Relaxed surfaces of Nb3Cu2Tl2 (P2/m)

Miller indices refer to the conventional cell with roughly a = 4.6 Å, b = 9.9 Å, c = 24.1 Å, beta = 90.3°. A slab's termination, or an adsorbate's site, needn't be the most stable one. Unless it was free, the lattice is the bulk crystal's, which may come from another functional.

A (001) slab (16 Cu, 24 Nb and 16 Tl atoms), relaxed in r2SCAN:
56
Lattice="4.5125 0 0 0 9.8543 0 0 0 36.798" pbc="T T F"
Tl 2.949 2.493 7.438
Tl 0.66 4.927 7.431
Tl 2.949 7.362 7.438
Tl 0.705 0 7.514
Tl 0.894 2.507 10.046
Tl 0.894 7.348 10.046
Tl 3.078 0 10.107
Tl 3.132 4.927 10.077
Cu 3.904 2.458 12.398
Cu 3.904 7.396 12.398
Cu 1.465 1.242 12.527
Cu 1.872 3.703 12.466
Cu 1.872 6.151 12.466
Cu 1.465 8.612 12.527
Cu 4.23 4.927 12.586
Cu 3.642 0 12.683
Nb 2.88 1.647 14.808
Nb 0.546 3.275 14.773
Nb 2.759 4.927 14.804
Nb 0.546 6.58 14.773
Nb 2.88 8.207 14.808
Nb 0.672 0 14.859
Nb 2.865 0 17.231
Nb 0.596 1.651 17.225
Nb 2.829 3.288 17.214
Nb 0.558 4.927 17.213
Nb 2.829 6.566 17.214
Nb 0.596 8.203 17.225
Nb 0.559 0 19.567
Nb 2.828 1.651 19.573
Nb 0.595 3.288 19.584
Nb 2.866 4.927 19.585
Nb 0.595 6.566 19.584
Nb 2.828 8.203 19.573
Nb 2.752 0 21.939
Nb 0.544 1.647 21.989
Nb 2.878 3.275 22.025
Nb 0.665 4.927 21.994
Nb 2.878 6.58 22.025
Nb 0.544 8.207 21.989
Cu 4.295 0 24.115
Cu 3.707 4.927 24.212
Cu 1.96 1.242 24.271
Cu 1.552 3.703 24.332
Cu 1.552 6.151 24.332
Cu 1.96 8.612 24.271
Cu 4.033 2.458 24.4
Cu 4.033 7.396 24.4
Tl 0.346 0 26.691
Tl 0.292 4.927 26.721
Tl 2.53 2.507 26.752
Tl 2.53 7.348 26.752
Tl 2.719 0 29.284
Tl 0.475 2.493 29.36
Tl 2.764 4.927 29.367
Tl 0.475 7.362 29.36

A (001) slab with H added as an adsorbate (32 Cu, 1 H, 48 Nb and 32 Tl atoms), relaxed in r2SCAN with the first 56 atoms held:
113
Lattice="9.025 0 0 0 9.8543 0 0 0 36.798" pbc="T T F"
Tl 2.949 2.493 6.188
Tl 7.462 2.493 6.188
Tl 0.66 4.927 6.181
Tl 5.172 4.927 6.181
Tl 2.949 7.362 6.188
Tl 7.462 7.362 6.188
Tl 0.705 0 6.264
Tl 5.218 0 6.264
Tl 0.894 2.507 8.796
Tl 5.407 2.507 8.796
Tl 3.132 4.927 8.827
Tl 7.645 4.927 8.827
Tl 0.894 7.348 8.796
Tl 5.407 7.348 8.796
Tl 3.078 0 8.857
Tl 7.591 0 8.857
Cu 3.904 2.458 11.148
Cu 8.417 2.458 11.148
Cu 3.904 7.396 11.148
Cu 8.417 7.396 11.148
Cu 1.872 3.703 11.216
Cu 6.385 3.703 11.216
Cu 1.872 6.151 11.216
Cu 6.385 6.151 11.216
Cu 1.465 1.242 11.277
Cu 5.977 1.242 11.277
Cu 4.23 4.927 11.336
Cu 8.742 4.927 11.336
Cu 1.465 8.612 11.277
Cu 5.977 8.612 11.277
Cu 3.642 0 11.433
Cu 8.154 0 11.433
Nb 0.546 3.275 13.523
Nb 5.059 3.275 13.523
Nb 0.546 6.58 13.523
Nb 5.059 6.58 13.523
Nb 0.672 0 13.609
Nb 5.185 0 13.609
Nb 2.88 1.647 13.558
Nb 7.392 1.647 13.558
Nb 2.759 4.927 13.554
Nb 7.272 4.927 13.554
Nb 2.88 8.207 13.558
Nb 7.392 8.207 13.558
Nb 2.865 0 15.981
Nb 7.377 0 15.981
Nb 0.596 1.651 15.975
Nb 5.108 1.651 15.975
Nb 2.829 3.288 15.964
Nb 7.342 3.288 15.964
Nb 0.558 4.927 15.963
Nb 5.07 4.927 15.963
Nb 2.829 6.566 15.964
Nb 7.342 6.566 15.964
Nb 0.596 8.203 15.975
Nb 5.108 8.203 15.975
Nb 2.821 1.643 18.327
Nb 7.326 1.646 18.315
Nb 0.565 3.291 18.316
Nb 5.074 3.282 18.32
Nb 2.841 4.917 18.31
Nb 7.353 4.926 18.313
Nb 0.605 6.566 18.322
Nb 5.124 6.566 18.312
Nb 2.86 8.208 18.309
Nb 7.375 8.212 18.316
Nb 0.585 9.853 18.308
Nb 5.092 9.851 18.316
Nb 0.515 1.646 20.655
Nb 5.007 1.634 20.723
Nb 7.306 3.298 20.728
Nb 5.13 4.912 20.737
Nb 2.909 6.562 20.657
Nb 7.439 6.576 20.717
Nb 0.63 8.225 20.732
Nb 5.152 8.217 20.722
Nb 2.805 9.837 20.743
Nb 7.316 9.851 20.725
Nb 2.796 3.287 20.775
Nb 0.613 4.927 20.78
Cu 8.708 0.423 22.947
Cu 2.006 1.641 22.9
Cu 6.56 1.665 22.908
Cu 1.416 6.588 22.902
Cu 5.893 6.56 22.914
Cu 3.738 7.804 22.934
Cu 4.158 0.398 23.048
Cu 8.732 2.885 22.964
Cu 3.723 5.348 22.973
Cu 8.286 7.828 23.031
Cu 4.172 2.881 23.096
Cu 6.23 4.11 23.127
Cu 8.278 5.351 23.108
Cu 6.224 9.046 23.147
Cu 1.718 4.119 23.237
Cu 1.709 9.039 23.171
Tl 5.569 1.152 25.37
Tl 6.834 7.191 25.393
Tl 2.182 2.405 25.481
Tl 7.859 3.514 25.462
Tl 4.622 4.76 25.475
Tl 1.215 5.886 25.494
Tl 3.417 8.498 25.489
Tl 0.085 9.616 25.501
Tl 6.584 9.265 27.987
Tl 2.987 0.647 28.126
Tl 0.928 7.801 28.124
Tl 5.51 2.854 28.19
Tl 7.618 5.423 28.248
Tl 4.376 6.845 28.167
Tl 8.829 1.848 28.266
Tl 2.355 4.286 28.333
H 0.249 4.015 28.667

A (001) slab with H added as an adsorbate (32 Cu, 1 H, 48 Nb and 32 Tl atoms), relaxed in r2SCAN with the first 56 atoms held:
113
Lattice="9.025 0 0 0 9.8543 0 0 0 36.798" pbc="T T F"
Tl 2.949 2.493 6.188
Tl 7.462 2.493 6.188
Tl 0.66 4.927 6.181
Tl 5.172 4.927 6.181
Tl 2.949 7.362 6.188
Tl 7.462 7.362 6.188
Tl 0.705 0 6.264
Tl 5.218 0 6.264
Tl 0.894 2.507 8.796
Tl 5.407 2.507 8.796
Tl 3.132 4.927 8.827
Tl 7.645 4.927 8.827
Tl 0.894 7.348 8.796
Tl 5.407 7.348 8.796
Tl 3.078 0 8.857
Tl 7.591 0 8.857
Cu 3.904 2.458 11.148
Cu 8.417 2.458 11.148
Cu 3.904 7.396 11.148
Cu 8.417 7.396 11.148
Cu 1.872 3.703 11.216
Cu 6.385 3.703 11.216
Cu 1.872 6.151 11.216
Cu 6.385 6.151 11.216
Cu 1.465 1.242 11.277
Cu 5.977 1.242 11.277
Cu 4.23 4.927 11.336
Cu 8.742 4.927 11.336
Cu 1.465 8.612 11.277
Cu 5.977 8.612 11.277
Cu 3.642 0 11.433
Cu 8.154 0 11.433
Nb 0.546 3.275 13.523
Nb 5.059 3.275 13.523
Nb 0.546 6.58 13.523
Nb 5.059 6.58 13.523
Nb 0.672 0 13.609
Nb 5.185 0 13.609
Nb 2.88 1.647 13.558
Nb 7.392 1.647 13.558
Nb 2.759 4.927 13.554
Nb 7.272 4.927 13.554
Nb 2.88 8.207 13.558
Nb 7.392 8.207 13.558
Nb 2.865 0 15.981
Nb 7.377 0 15.981
Nb 0.596 1.651 15.975
Nb 5.108 1.651 15.975
Nb 2.829 3.288 15.964
Nb 7.342 3.288 15.964
Nb 0.558 4.927 15.963
Nb 5.07 4.927 15.963
Nb 2.829 6.566 15.964
Nb 7.342 6.566 15.964
Nb 0.596 8.203 15.975
Nb 5.108 8.203 15.975
Nb 0.585 0.009 18.306
Nb 5.094 0.004 18.314
Nb 2.862 1.646 18.31
Nb 7.375 1.649 18.318
Nb 0.604 3.292 18.324
Nb 5.122 3.288 18.314
Nb 2.841 4.937 18.308
Nb 7.349 4.929 18.313
Nb 0.562 6.565 18.311
Nb 5.072 6.576 18.319
Nb 2.821 8.212 18.322
Nb 7.325 8.213 18.313
Nb 0.518 8.216 20.64
Nb 2.811 0.019 20.741
Nb 7.32 0.017 20.728
Nb 0.636 1.637 20.731
Nb 5.153 1.634 20.726
Nb 2.911 3.287 20.658
Nb 7.435 3.289 20.729
Nb 5.127 4.944 20.735
Nb 7.3 6.564 20.716
Nb 5.006 8.226 20.725
Nb 0.609 4.936 20.783
Nb 2.794 6.569 20.763
Cu 3.746 2.041 22.94
Cu 1.423 3.262 22.897
Cu 5.91 3.279 22.943
Cu 8.759 6.962 22.925
Cu 2.006 8.208 22.885
Cu 6.573 8.183 22.908
Cu 8.717 9.427 22.935
Cu 8.286 2.017 23.023
Cu 3.742 4.493 22.972
Cu 8.298 4.499 23.139
Cu 6.241 5.73 23.111
Cu 4.187 6.962 23.079
Cu 4.152 9.445 23.061
Cu 1.72 0.813 23.174
Cu 6.218 0.802 23.161
Cu 1.742 5.73 23.226
Tl 6.955 2.652 25.417
Tl 7.847 6.404 25.405
Tl 2.401 7.465 25.449
Tl 5.635 8.78 25.375
Tl 0.212 0.184 25.494
Tl 3.519 1.534 25.544
Tl 1.186 3.994 25.473
Tl 4.649 4.998 25.477
Tl 6.641 0.466 28.025
Tl 7.924 4.545 28.128
Tl 8.948 7.968 28.109
Tl 3.166 9.316 28.071
Tl 5.41 6.813 28.153
Tl 0.968 1.985 28.261
Tl 4.812 3.149 28.344
Tl 2.241 5.523 28.31
H 2.684 3.301 28.603

A (001) slab with H added as an adsorbate (32 Cu, 1 H, 48 Nb and 32 Tl atoms), relaxed in r2SCAN with the first 56 atoms held:
113
Lattice="9.025 0 0 0 9.8543 0 0 0 36.798" pbc="T T F"
Tl 2.949 2.493 6.188
Tl 7.462 2.493 6.188
Tl 0.66 4.927 6.181
Tl 5.172 4.927 6.181
Tl 2.949 7.362 6.188
Tl 7.462 7.362 6.188
Tl 0.705 0 6.264
Tl 5.218 0 6.264
Tl 0.894 2.507 8.796
Tl 5.407 2.507 8.796
Tl 3.132 4.927 8.827
Tl 7.645 4.927 8.827
Tl 0.894 7.348 8.796
Tl 5.407 7.348 8.796
Tl 3.078 0 8.857
Tl 7.591 0 8.857
Cu 3.904 2.458 11.148
Cu 8.417 2.458 11.148
Cu 3.904 7.396 11.148
Cu 8.417 7.396 11.148
Cu 1.872 3.703 11.216
Cu 6.385 3.703 11.216
Cu 1.872 6.151 11.216
Cu 6.385 6.151 11.216
Cu 1.465 1.242 11.277
Cu 5.977 1.242 11.277
Cu 4.23 4.927 11.336
Cu 8.742 4.927 11.336
Cu 1.465 8.612 11.277
Cu 5.977 8.612 11.277
Cu 3.642 0 11.433
Cu 8.154 0 11.433
Nb 0.546 3.275 13.523
Nb 5.059 3.275 13.523
Nb 0.546 6.58 13.523
Nb 5.059 6.58 13.523
Nb 0.672 0 13.609
Nb 5.185 0 13.609
Nb 2.88 1.647 13.558
Nb 7.392 1.647 13.558
Nb 2.759 4.927 13.554
Nb 7.272 4.927 13.554
Nb 2.88 8.207 13.558
Nb 7.392 8.207 13.558
Nb 2.865 0 15.981
Nb 7.377 0 15.981
Nb 0.596 1.651 15.975
Nb 5.108 1.651 15.975
Nb 2.829 3.288 15.964
Nb 7.342 3.288 15.964
Nb 0.558 4.927 15.963
Nb 5.07 4.927 15.963
Nb 2.829 6.566 15.964
Nb 7.342 6.566 15.964
Nb 0.596 8.203 15.975
Nb 5.108 8.203 15.975
Nb 0.564 0 18.302
Nb 5.075 0 18.308
Nb 7.339 1.648 18.311
Nb 2.834 1.652 18.313
Nb 0.595 3.287 18.319
Nb 5.102 3.289 18.324
Nb 2.862 4.927 18.33
Nb 7.368 4.927 18.316
Nb 0.595 6.567 18.319
Nb 5.102 6.565 18.324
Nb 2.834 8.202 18.313
Nb 7.339 8.207 18.311
Nb 2.746 0 20.653
Nb 7.275 0 20.684
Nb 0.546 1.639 20.717
Nb 5.06 1.655 20.729
Nb 7.396 3.264 20.728
Nb 0.673 4.927 20.714
Nb 5.18 4.927 20.745
Nb 7.396 6.591 20.728
Nb 0.546 8.216 20.717
Nb 5.06 8.199 20.729
Nb 2.88 3.277 20.783
Nb 2.88 6.577 20.783
Cu 4.289 0 22.818
Cu 8.797 0 22.91
Cu 8.185 4.927 22.88
Cu 6.462 1.232 23.013
Cu 1.967 1.257 22.99
Cu 3.736 4.927 23.023
Cu 1.967 8.597 22.99
Cu 6.462 8.622 23.013
Cu 8.539 2.474 23.099
Cu 1.557 3.71 23.086
Cu 6.07 3.677 23.05
Cu 1.557 6.145 23.086
Cu 6.07 6.177 23.05
Cu 8.539 7.38 23.099
Cu 4.035 2.451 23.165
Cu 4.035 7.403 23.165
Tl 1.063 0 25.36
Tl 4.683 0 25.383
Tl 0.102 4.927 25.37
Tl 5.404 4.927 25.436
Tl 7.289 2.085 25.53
Tl 7.289 7.769 25.53
Tl 2.728 2.919 25.574
Tl 2.728 6.935 25.574
Tl 0.421 1.909 28.093
Tl 4.954 2.978 28.136
Tl 4.954 6.877 28.136
Tl 0.421 7.945 28.093
Tl 3.168 0 28.213
Tl 6.634 0 28.207
Tl 7.633 4.927 28.179
Tl 1.956 4.927 28.332
H 4.077 4.927 28.725

A (001) slab (32 Cu, 48 Nb and 32 Tl atoms), relaxed in r2SCAN with the first 56 atoms held:
112
Lattice="9.025 0 0 0 9.8543 0 0 0 36.798" pbc="T T F"
Tl 2.949 2.493 6.188
Tl 7.462 2.493 6.188
Tl 0.66 4.927 6.181
Tl 5.172 4.927 6.181
Tl 2.949 7.362 6.188
Tl 7.462 7.362 6.188
Tl 0.705 0 6.264
Tl 5.218 0 6.264
Tl 0.894 2.507 8.796
Tl 5.407 2.507 8.796
Tl 3.132 4.927 8.827
Tl 7.645 4.927 8.827
Tl 0.894 7.348 8.796
Tl 5.407 7.348 8.796
Tl 3.078 0 8.857
Tl 7.591 0 8.857
Cu 3.904 2.458 11.148
Cu 8.417 2.458 11.148
Cu 3.904 7.396 11.148
Cu 8.417 7.396 11.148
Cu 1.872 3.703 11.216
Cu 6.385 3.703 11.216
Cu 1.872 6.151 11.216
Cu 6.385 6.151 11.216
Cu 1.465 1.242 11.277
Cu 5.977 1.242 11.277
Cu 4.23 4.927 11.336
Cu 8.742 4.927 11.336
Cu 1.465 8.612 11.277
Cu 5.977 8.612 11.277
Cu 3.642 0 11.433
Cu 8.154 0 11.433
Nb 0.546 3.275 13.523
Nb 5.059 3.275 13.523
Nb 0.546 6.58 13.523
Nb 5.059 6.58 13.523
Nb 0.672 0 13.609
Nb 5.185 0 13.609
Nb 2.88 1.647 13.558
Nb 7.392 1.647 13.558
Nb 2.759 4.927 13.554
Nb 7.272 4.927 13.554
Nb 2.88 8.207 13.558
Nb 7.392 8.207 13.558
Nb 2.865 0 15.981
Nb 7.377 0 15.981
Nb 0.596 1.651 15.975
Nb 5.108 1.651 15.975
Nb 2.829 3.288 15.964
Nb 7.342 3.288 15.964
Nb 0.558 4.927 15.963
Nb 5.07 4.927 15.963
Nb 2.829 6.566 15.964
Nb 7.342 6.566 15.964
Nb 0.596 8.203 15.975
Nb 5.108 8.203 15.975
Nb 0.584 0.003 18.309
Nb 2.863 1.642 18.309
Nb 7.375 1.642 18.316
Nb 0.604 3.289 18.32
Nb 5.125 3.285 18.31
Nb 2.842 4.936 18.306
Nb 7.351 4.927 18.309
Nb 0.563 6.563 18.313
Nb 5.073 6.573 18.319
Nb 2.82 8.211 18.328
Nb 7.324 8.208 18.315
Nb 5.094 9.853 18.316
Nb 7.321 0 20.734
Nb 0.634 1.63 20.726
Nb 5.162 1.63 20.719
Nb 2.913 3.284 20.65
Nb 7.44 3.281 20.718
Nb 5.128 4.933 20.727
Nb 7.295 6.555 20.721
Nb 0.512 8.207 20.65
Nb 5.004 8.221 20.731
Nb 2.81 0.016 20.753
Nb 0.607 4.929 20.776
Nb 2.792 6.563 20.766
Cu 3.72 2.007 22.918
Cu 1.407 3.24 22.882
Cu 5.89 3.255 22.918
Cu 8.739 6.939 22.937
Cu 1.995 8.19 22.891
Cu 6.546 8.157 22.926
Cu 8.264 1.994 23.016
Cu 3.727 4.468 22.963
Cu 8.691 9.398 22.964
Cu 8.282 4.477 23.123
Cu 6.228 5.709 23.111
Cu 4.17 6.936 23.089
Cu 4.142 9.415 23.081
Cu 1.685 0.787 23.188
Cu 6.202 0.772 23.16
Cu 1.73 5.711 23.229
Tl 6.868 2.635 25.393
Tl 7.871 6.329 25.428
Tl 5.692 8.759 25.431
Tl 0.149 0.188 25.527
Tl 3.483 1.384 25.496
Tl 1.201 3.925 25.456
Tl 4.629 5.056 25.452
Tl 2.317 7.46 25.451
Tl 6.786 0.606 28.062
Tl 7.889 4.326 28.137
Tl 8.911 7.896 28.146
Tl 3.232 9.144 28.104
Tl 1.22 1.959 28.152
Tl 4.611 3.089 28.154
Tl 2.273 5.494 28.225
Tl 5.552 6.76 28.172
